Relaxed structures from a DFT study of gaseous V(NEtMe)2; name: bis(ethylmethylamido)vanadium

They can include metastable forms and fragments. An ion may have rearranged or come apart. Learned potentials proposed many of the starting structures.

The neutral form of V(NEtMe)2 (6 C, 16 H, 2 N and 1 V atoms, quartet), relaxed in ωB97X-D3(BJ):
25
pbc="F F F"
V 0.04 0.058 -0.065
C 1.683 0.89 1.704
C 0.527 1.856 1.972
N -0.537 1.548 1.038
C -1.7 2.382 1.2
H 2.058 0.999 0.663
H 1.37 -0.162 1.875
H 2.555 1.053 2.352
H 0.889 2.9 1.863
H 0.199 1.751 3.028
H -2.151 2.29 2.211
H -1.474 3.458 1.048
H -2.476 2.104 0.467
C -1.641 -0.824 -1.775
C -0.53 -1.86 -1.965
N 0.553 -1.525 -1.065
C 1.66 -2.444 -1.134
H -1.271 0.199 -2.003
H -2.508 -0.979 -2.43
H -2.035 -0.851 -0.737
H -0.939 -2.874 -1.768
H -0.206 -1.858 -3.028
H 2.453 -2.144 -0.429
H 1.365 -3.484 -0.877
H 2.115 -2.483 -2.146

The cation of V(NEtMe)2 (6 C, 16 H, 2 N and 1 V atoms, charge +1, triplet), relaxed in ωB97X-D3(BJ):
25
pbc="F F F"
V 0.358 0.755 -0.419
C 1.858 1.276 1.448
C 0.54 1.008 2.187
N -0.501 0.846 1.181
C -1.811 0.462 1.669
H 1.854 2.251 0.922
H 2.136 0.45 0.744
H 2.722 1.306 2.126
H 0.316 1.856 2.857
H 0.632 0.102 2.813
H -1.763 -0.478 2.247
H -2.228 1.247 2.322
H -2.504 0.316 0.827
C -1.021 0.493 -2.425
C -0.508 -0.938 -2.225
N 0.475 -0.905 -1.151
C 0.997 -2.186 -0.719
H -0.237 1.17 -2.818
H -1.85 0.548 -3.143
H -1.482 0.923 -1.497
H -1.348 -1.612 -1.974
H -0.058 -1.302 -3.165
H 1.687 -2.05 0.127
H 0.185 -2.862 -0.4
H 1.552 -2.676 -1.537

The anion of V(NEtMe)2 (6 C, 16 H, 2 N and 1 V atoms, charge -1, quintet), relaxed in ωB97X-D3(BJ):
25
pbc="F F F"
V 0.547 0.805 -0.941
C 1.71 0.712 2.039
C 0.445 1.568 2.03
N -0.099 1.705 0.706
C -1.33 2.45 0.724
H 2.481 1.159 1.39
H 1.494 -0.297 1.651
H 2.125 0.614 3.058
H 0.68 2.563 2.483
H -0.299 1.107 2.727
H -2.122 1.971 1.352
H -1.208 3.487 1.123
H -1.738 2.546 -0.298
C -1.953 -1.069 -1.623
C -0.686 -1.921 -1.619
N 0.491 -1.131 -1.377
C 1.666 -1.957 -1.298
H -1.891 -0.292 -2.403
H -2.852 -1.682 -1.811
H -2.075 -0.557 -0.654
H -0.801 -2.722 -0.846
H -0.619 -2.472 -2.59
H 2.561 -1.339 -1.109
H 1.612 -2.717 -0.479
H 1.861 -2.532 -2.236
